Relaxed crystal structures

TiO2 (I4/m), relaxed in r2SCAN:
{"group": "I4/m", "cell": {"a": 16.702, "c": 2.96}, "sites": [["Ti", "8h", 0.3952, 0.0919, 0], ["Ti", "8h", 0.7855, 0.1087, 0], ["Ti", "8h", 0.5841, 0.2988, 0], ["O", "8h", 0.9014, 0.5191, 0], ["O", "8h", 0.8976, 0.6718, 0], ["O", "8h", 0.0934, 0.7186, 0], ["O", "8h", 0.0937, 0.8707, 0], ["O", "8h", 0.2967, 0.5283, 0], ["O", "8h", 0.2931, 0.6802, 0]]}

TiO2 (I4/m), relaxed in PBEsol:
{"group": "I4/m", "cell": {"a": 16.668, "c": 2.945}, "sites": [["Ti", "8h", 0.396, 0.0927, 0], ["Ti", "8h", 0.7865, 0.1073, 0], ["Ti", "8h", 0.5859, 0.2984, 0], ["O", "8h", 0.9014, 0.5193, 0], ["O", "8h", 0.8983, 0.6722, 0], ["O", "8h", 0.0945, 0.7185, 0], ["O", "8h", 0.0939, 0.8712, 0], ["O", "8h", 0.2973, 0.5274, 0], ["O", "8h", 0.2929, 0.6797, 0]]}

Ti2GeO6 (I4/m), relaxed in r2SCAN:
{"group": "I4/m", "cell": {"a": 16.43, "c": 2.933}, "sites": [["Ge", "8h", 0.4018, 0.0916, 0], ["Ti", "8h", 0.7845, 0.1084, 0], ["Ti", "8h", 0.5873, 0.2927, 0], ["O", "8h", 0.9041, 0.5177, 0], ["O", "8h", 0.9017, 0.6666, 0], ["O", "8h", 0.0942, 0.7122, 0], ["O", "8h", 0.0954, 0.8672, 0], ["O", "8h", 0.2952, 0.528, 0], ["O", "8h", 0.2888, 0.6822, 0]]}

TiO2 (Pmmm), relaxed in r2SCAN:
{"group": "Pmmm", "cell": {"a": 13.008, "b": 13.063, "c": 2.944}, "sites": [["Ti", "1b", 0.5, 0, 0], ["Ti", "1e", 0, 0.5, 0], ["Ti", "1f", 0.5, 0.5, 0], ["Ti", "4y", 0.2529, 0.2487, 0], ["Ti", "2j", 0.2447, 0, 0.5], ["Ti", "2l", 0.2498, 0.5, 0.5], ["Ti", "2n", 0, 0.2596, 0.5], ["Ti", "2p", 0.5, 0.2468, 0.5], ["O", "2p", 0.5, 0.1016, 0.5], ["O", "2n", 0, 0.401, 0.5], ["O", "2p", 0.5, 0.4035, 0.5], ["O", "4z", 0.2518, 0.1563, 0.5], ["O", "4z", 0.2434, 0.3495, 0.5], ["O", "2i", 0.1597, 0, 0], ["O", "2i", 0.3532, 0, 0], ["O", "2k", 0.1468, 0.5, 0], ["O", "2k", 0.3445, 0.5, 0], ["O", "4y", 0.0938, 0.2389, 0], ["O", "4y", 0.4018, 0.2541, 0]]}

Ti13Ge2O30 (Pmmm), relaxed in r2SCAN:
{"group": "Pmmm", "cell": {"a": 13.007, "b": 13.1, "c": 2.917}, "sites": [["Ti", "1b", 0.5, 0, 0], ["Ti", "1e", 0, 0.5, 0], ["Ti", "1f", 0.5, 0.5, 0], ["Ti", "4y", 0.2523, 0.2492, 0], ["Ti", "2j", 0.2435, 0, 0.5], ["Ti", "2l", 0.2493, 0.5, 0.5], ["Ge", "2n", 0, 0.2628, 0.5], ["Ti", "2p", 0.5, 0.2468, 0.5], ["O", "2p", 0.5, 0.1016, 0.5], ["O", "2n", 0, 0.4012, 0.5], ["O", "2p", 0.5, 0.4031, 0.5], ["O", "4z", 0.2486, 0.1566, 0.5], ["O", "4z", 0.2429, 0.3493, 0.5], ["O", "2i", 0.1582, 0, 0], ["O", "2i", 0.3526, 0, 0], ["O", "2k", 0.1478, 0.5, 0], ["O", "2k", 0.3451, 0.5, 0], ["O", "4y", 0.0906, 0.2427, 0], ["O", "4y", 0.4013, 0.2535, 0]]}

AlTi2O5F (I4/m), relaxed in r2SCAN:
{"group": "I4/m", "cell": {"a": 16.534, "c": 2.918}, "sites": [["Ti", "8h", 0.3877, 0.0889, 0], ["Ti", "8h", 0.7842, 0.1049, 0], ["Al", "8h", 0.5829, 0.2943, 0], ["O", "8h", 0.8992, 0.5177, 0], ["O", "8h", 0.8921, 0.673, 0], ["O", "8h", 0.0894, 0.7244, 0], ["F", "8h", 0.0819, 0.8734, 0], ["O", "8h", 0.2982, 0.5277, 0], ["O", "8h", 0.3072, 0.6779, 0]]}

AlTiO3F (P42/m), relaxed in r2SCAN:
{"group": "P4_2/m", "cell": {"a": 12.789, "c": 2.906}, "sites": [["Ti", "4j", 0.8652, 0.1182, 0], ["Ti", "4j", 0.3666, 0.1213, 0], ["Al", "4j", 0.1299, 0.3673, 0], ["Al", "4j", 0.6335, 0.3588, 0], ["O", "4j", 0.0252, 0.1261, 0], ["O", "4j", 0.223, 0.1251, 0], ["O", "4j", 0.0221, 0.6196, 0], ["O", "4j", 0.2233, 0.6201, 0], ["O", "4j", 0.2797, 0.8741, 0], ["O", "4j", 0.2754, 0.3798, 0], ["F", "4j", 0.4674, 0.8742, 0], ["F", "4j", 0.4676, 0.3806, 0]]}

AlTiO3F (P42/m), relaxed in r2SCAN:
{"group": "P4_2/m", "cell": {"a": 8.993, "c": 2.924}, "sites": [["Ti", "4j", 0.9997, 0.2545, 0], ["Al", "4j", 0.5085, 0.7661, 0], ["O", "4j", 0.1545, 0.0945, 0], ["O", "4j", 0.3528, 0.8931, 0], ["O", "4j", 0.8373, 0.4, 0], ["F", "4j", 0.6413, 0.5923, 0]]}

GaTiO3F (P42/m), relaxed in r2SCAN:
{"group": "P4_2/m", "cell": {"a": 12.967, "c": 2.972}, "sites": [["Ti", "4j", 0.87, 0.1193, 0], ["Ti", "4j", 0.3655, 0.1213, 0], ["Ga", "4j", 0.1257, 0.3644, 0], ["Ga", "4j", 0.6339, 0.3574, 0], ["O", "4j", 0.0278, 0.1238, 0], ["O", "4j", 0.2223, 0.1226, 0], ["O", "4j", 0.025, 0.6222, 0], ["O", "4j", 0.2195, 0.6228, 0], ["O", "4j", 0.2738, 0.8749, 0], ["O", "4j", 0.2724, 0.3821, 0], ["F", "4j", 0.4721, 0.8776, 0], ["F", "4j", 0.4675, 0.38, 0]]}

GaTiO3F (P4/m), relaxed in r2SCAN:
{"group": "P4/m", "cell": {"a": 10.169, "c": 2.978}, "sites": [["Ti", "4j", 0.3432, 0.1682, 0], ["Ga", "4k", 0.1404, 0.3096, 0.5], ["O", "4j", 0.1571, 0.1965, 0], ["O", "4k", 0.3441, 0.2845, 0.5], ["O", "4k", 0.3486, 0.0378, 0.5], ["F", "4j", 0.5485, 0.1701, 0]]}
